Relaxed structures: In0.3125Ga0.6875As0.25Sb0.75/Al0.375Ga0.625As0.0625Sb0.9375 on GaSb(001)

Each layer is strained to the substrate's lattice, and an alloy is one quasirandom cell.

A superlattice of the two layers (Al11As8Ga28In9Sb40), relaxed in r2SCAN:
96
Lattice="8.6394 0 0 0 8.6394 0 0 0 36.7221" pbc="T T T"
Ga 4.367 4.447 0.618
Ga 8.583 4.355 0.695
Ga 4.354 8.515 0.723
In 8.61 8.602 0.837
Sb 2.174 4.351 2.079
As 2.3 8.595 2.116
As 6.344 8.507 2.241
Sb 6.455 4.437 2.258
In 6.406 2.033 3.74
In 2.25 2.065 3.663
In 2.181 6.564 3.757
Ga 6.434 6.608 3.815
Sb 0.039 2.005 5.34
Sb 8.566 6.622 5.384
Sb 4.294 2.127 5.527
Sb 4.369 6.517 5.461
Ga 4.327 4.336 6.937
In 8.625 4.287 6.913
Ga 0.099 0.023 7.059
Ga 4.234 8.626 7.052
As 2.184 0.014 8.482
Sb 6.469 0.023 8.487
Sb 2.26 4.312 8.532
Sb 6.372 4.288 8.557
Ga 2.195 6.599 9.892
Ga 2.276 2.048 9.988
Ga 6.448 6.503 9.975
Ga 6.341 2.122 10.073
Sb 8.636 2.178 11.405
Sb 0.022 6.459 11.382
As 4.306 2.074 11.511
Sb 4.3 6.532 11.488
Ga 4.306 4.213 12.819
Ga 0.008 4.327 12.887
Ga 4.324 0.063 13.048
In 8.616 8.628 13.122
Sb 2.173 4.291 14.357
Sb 6.46 4.382 14.376
As 2.271 0.034 14.454
As 6.355 8.58 14.526
Ga 6.412 6.549 15.945
In 6.473 2.107 16.024
In 2.208 6.552 15.982
In 2.167 2.095 16.061
Sb 8.532 6.514 17.552
Sb 4.414 6.488 17.66
Sb 8.626 2.134 17.783
Sb 4.334 2.167 17.775
Ga 4.347 4.356 19.214
Al 8.616 4.396 19.176
Al 4.347 8.619 19.238
Al 8.609 8.568 19.244
Sb 2.173 4.386 20.709
Sb 2.17 8.581 20.749
Sb 6.47 4.356 20.769
Sb 6.467 8.608 20.815
Al 2.16 2.175 22.191
Ga 6.48 2.176 22.259
Al 2.278 6.471 22.361
Ga 6.384 6.467 22.368
Sb 0.009 2.178 23.757
Sb 4.313 2.167 23.753
Sb 0.002 6.466 23.782
As 4.326 6.476 23.795
Ga 4.321 4.407 25.213
Ga 4.321 8.555 25.209
Al 8.638 0.004 25.283
Ga 0 4.32 25.297
Sb 2.178 4.336 26.775
Sb 6.462 4.335 26.776
Sb 2.184 8.627 26.779
Sb 6.455 8.629 26.781
Ga 2.181 2.166 28.288
Ga 6.46 2.166 28.292
Ga 2.165 6.477 28.309
Ga 6.476 6.478 28.313
Sb 0.002 2.164 29.824
Sb 4.319 2.166 29.826
Sb 0.004 6.477 29.83
Sb 4.318 6.477 29.832
Ga 4.319 4.317 31.338
Al 4.312 0.006 31.361
Al 0.009 4.332 31.391
Al 0.009 8.629 31.377
Sb 2.206 4.329 32.913
Sb 6.441 4.332 32.894
Sb 2.176 8.633 32.928
Sb 6.465 8.627 32.897
Ga 6.455 2.157 34.39
Ga 6.366 6.483 34.45
Al 2.185 2.165 34.455
Al 2.296 6.477 34.485
Sb 8.626 6.425 35.839
Sb 8.599 2.215 35.911
As 4.344 6.504 35.924
Sb 4.364 2.14 35.985
